Relaxed surfaces of La5Sb2Te2 (I4/mmm)

Miller indices refer to the conventional cell with roughly a = 4.6 Å, c = 57.0 Å. A slab's termination, or an adsorbate's site, needn't be the most stable one. Unless it was free, the lattice is the bulk crystal's, which may come from another functional.

A (001) slab (10 La, 4 Sb and 4 Te atoms), relaxed in r2SCAN with the first 10 atoms held:
18
Lattice="4.6125 0 0 0 4.6125 0 0 0 41.4392" pbc="T T F"
Te 0 0 6.434
La 2.306 2.306 7.072
La 0 0 9.689
Sb 2.306 2.306 10.391
La 2.306 0 12.965
La 0 2.306 12.965
Sb 2.306 2.306 15.539
La 0 0 16.203
La 2.306 2.306 19.026
Te 0 0 19.36
Te 2.306 2.306 22.42
La 0 0 22.577
Sb 0 0 25.753
La 2.306 2.306 25.796
La 0 0 29.008
Sb 2.306 2.306 29.011
La 2.306 2.306 32.086
Te 0 0 32.437

A (001) slab with H added as an adsorbate (1 H, 20 La, 8 Sb and 8 Te atoms), relaxed in r2SCAN with the first 20 atoms held:
37
Lattice="4.6125 4.6125 0 -4.6125 4.6125 0 0 0 41.4392" pbc="T T F"
Te 0 0 6.434
Te 0 4.613 6.434
La -2.306 2.306 7.072
La 2.306 2.306 7.072
La 0 0 9.689
La 0 4.613 9.689
Sb -2.306 2.306 10.391
Sb 2.306 2.306 10.391
La 0 2.306 12.965
La -2.306 4.613 12.965
La 2.306 4.613 12.965
La 0 6.919 12.965
Sb -2.306 2.306 15.539
Sb 2.306 2.306 15.539
La 0 0 16.203
La 0 4.613 16.203
La -2.306 2.306 19.026
La 2.306 2.306 19.026
Te 0 0 19.36
Te 0 4.613 19.36
Te -2.305 2.306 22.428
Te 2.305 2.306 22.428
La 0 4.613 22.553
La 0 9.223 22.552
Sb 0 4.619 25.739
Sb 0 9.216 25.738
La -2.299 2.305 25.791
La 2.299 2.305 25.791
Sb -2.264 2.304 29.049
Sb 2.264 2.304 29.049
La 0 4.638 28.988
La 0 9.195 28.986
La -1.969 2.3 32.207
La 1.969 2.3 32.207
Te 0 4.938 32.268
Te 0 8.888 32.266
H 0 2.3 33.309

A (001) slab with H added as an adsorbate (1 H, 20 La, 8 Sb and 8 Te atoms), relaxed in r2SCAN with the first 16 atoms held:
37
Lattice="4.6125 4.6125 0 -4.6125 4.6125 0 0 0 41.4392" pbc="T T F"
Te 0 0 6.51
Te 0 4.613 6.51
La -2.306 2.306 6.858
La 2.306 2.306 6.858
La 0 0 9.933
Sb -2.306 2.306 9.932
Sb 2.306 2.306 9.932
La 0 4.613 9.933
La -2.306 2.306 13.148
La 2.306 2.306 13.148
Sb 0 0 13.187
Sb 0 4.613 13.187
La 0 0 16.371
La 0 4.613 16.371
Te -2.306 2.306 16.522
Te 2.306 2.306 16.522
Te 0 0.003 19.579
Te 0 4.613 19.579
La -2.308 2.308 19.905
La 2.308 2.308 19.905
La 0 0.003 22.732
La 0 4.614 22.732
Sb -2.302 6.921 23.405
Sb 2.302 6.921 23.405
La 0 2.323 25.973
La -2.319 4.616 25.958
La 2.319 4.616 25.958
La 0 6.909 26.011
Sb -2.3 2.309 28.562
Sb 2.3 2.309 28.562
La 0 0.035 29.223
La 0 4.581 29.221
La -1.934 2.309 32.052
La 1.934 2.309 32.052
Te 0 4.987 32.363
Te 0 8.857 32.366
H 0 2.31 33.146

A (001) slab with H added as an adsorbate (1 H, 20 La, 8 Sb and 8 Te atoms), relaxed in r2SCAN with the first 20 atoms held:
37
Lattice="4.6125 4.6125 0 -4.6125 4.6125 0 0 0 41.4392" pbc="T T F"
Te 0 0 6.434
Te 0 4.613 6.434
La -2.306 2.306 7.072
La 2.306 2.306 7.072
La 0 0 9.689
La 0 4.613 9.689
Sb -2.306 2.306 10.391
Sb 2.306 2.306 10.391
La 0 2.306 12.965
La -2.306 4.613 12.965
La 2.306 4.613 12.965
La 0 6.919 12.965
Sb -2.306 2.306 15.539
Sb 2.306 2.306 15.539
La 0 0 16.203
La 0 4.613 16.203
La -2.306 2.306 19.026
La 2.306 2.306 19.026
Te 0 0 19.36
Te 0 4.613 19.36
Te -2.305 2.309 22.422
Te 2.307 2.31 22.428
La 0.002 0.004 22.552
La 0 4.616 22.552
Sb -4.607 4.617 25.745
Sb -0.002 4.617 25.745
La -2.304 2.308 25.783
La 2.308 2.316 25.795
La 0 4.596 28.998
La 0.006 9.209 28.999
Sb -2.303 6.921 29.052
Sb 2.309 6.9 29.052
La 2.312 6.851 32.161
Te -4.56 4.578 32.341
Te -0.041 4.578 32.341
La -2.3 6.907 32.369
H 2.32 3.243 34.253

A (001) slab with CO added as an adsorbate (1 C, 20 La, 1 O, 8 Sb and 8 Te atoms), relaxed in r2SCAN with the first 20 atoms held:
38
Lattice="4.6125 4.6125 0 -4.6125 4.6125 0 0 0 41.4392" pbc="T T F"
Te 0 0 6.434
Te 0 4.613 6.434
La -2.306 2.306 7.072
La 2.306 2.306 7.072
La 0 0 9.689
La 0 4.613 9.689
Sb -2.306 2.306 10.391
Sb 2.306 2.306 10.391
La 0 2.306 12.965
La -2.306 4.613 12.965
La 2.306 4.613 12.965
La 0 6.919 12.965
Sb -2.306 2.306 15.539
Sb 2.306 2.306 15.539
La 0 0 16.203
La 0 4.613 16.203
La -2.306 2.306 19.026
La 2.306 2.306 19.026
Te 0 0 19.36
Te 0 4.613 19.36
Te -2.304 6.908 22.43
Te 2.309 6.911 22.429
La 0.005 4.602 22.549
La 0 9.215 22.549
Sb 0.011 4.597 25.742
Sb -0.003 9.209 25.742
La -2.302 6.894 25.8
La 2.311 6.913 25.799
La 0.037 4.588 29
La 4.588 4.588 29
Sb -2.3 2.322 29.066
Sb -2.3 6.859 29.072
La -2.298 2.586 32.326
Te 0.277 4.586 32.284
Te 4.352 4.586 32.285
La -2.298 6.632 32.333
C -2.295 4.466 33.992
O -2.294 5.475 34.636

A (001) slab with CO added as an adsorbate (1 C, 20 La, 1 O, 8 Sb and 8 Te atoms), relaxed in r2SCAN with the first 20 atoms held:
38
Lattice="4.6125 4.6125 0 -4.6125 4.6125 0 0 0 41.4392" pbc="T T F"
Te 0 0 6.434
Te 0 4.613 6.434
La -2.306 2.306 7.072
La 2.306 2.306 7.072
La 0 0 9.689
La 0 4.613 9.689
Sb -2.306 2.306 10.391
Sb 2.306 2.306 10.391
La 0 2.306 12.965
La -2.306 4.613 12.965
La 2.306 4.613 12.965
La 0 6.919 12.965
Sb -2.306 2.306 15.539
Sb 2.306 2.306 15.539
La 0 0 16.203
La 0 4.613 16.203
La -2.306 2.306 19.026
La 2.306 2.306 19.026
Te 0 0 19.36
Te 0 4.613 19.36
Te 2.304 2.306 22.414
Te 2.305 6.919 22.424
La -0.002 4.613 22.558
La 4.611 4.612 22.558
Sb -0.002 4.612 25.748
Sb 4.611 4.613 25.748
La 2.304 2.306 25.782
La 2.304 6.919 25.788
Sb 2.304 2.306 28.97
La -0.003 4.613 29.022
La 4.61 4.612 29.022
Sb 2.304 6.919 29.029
La 2.302 2.306 32.133
La 2.303 6.919 32.122
Te -0.003 4.613 32.42
Te 4.609 4.612 32.42
C -2.233 6.919 34.874
O -2.185 6.919 36.008

A (001) slab (20 La, 8 Sb and 8 Te atoms), relaxed in r2SCAN with the first 20 atoms held:
36
Lattice="4.6125 4.6125 0 -4.6125 4.6125 0 0 0 41.4392" pbc="T T F"
Te 0 0 6.434
Te 0 4.613 6.434
La -2.306 2.306 7.072
La 2.306 2.306 7.072
La 0 0 9.689
La 0 4.613 9.689
Sb -2.306 2.306 10.391
Sb 2.306 2.306 10.391
La 0 2.306 12.965
La -2.306 4.613 12.965
La 2.306 4.613 12.965
La 0 6.919 12.965
Sb -2.306 2.306 15.539
Sb 2.306 2.306 15.539
La 0 0 16.203
La 0 4.613 16.203
La -2.306 2.306 19.026
La 2.306 2.306 19.026
Te 0 0 19.36
Te 0 4.613 19.36
Te -2.306 2.306 22.418
Te 2.306 2.307 22.418
La 0 0 22.561
La 0 4.612 22.561
Sb -0.001 0.002 25.746
Sb 0.001 4.614 25.746
La -2.306 2.308 25.778
La 2.306 2.308 25.778
La 0.001 0.001 28.995
Sb -2.307 2.307 29.003
Sb 2.306 2.309 29.003
La -0.001 4.614 28.995
La -2.307 6.913 32.08
La 2.305 6.909 32.08
Te -0.002 4.605 32.418
Te 0 9.218 32.418
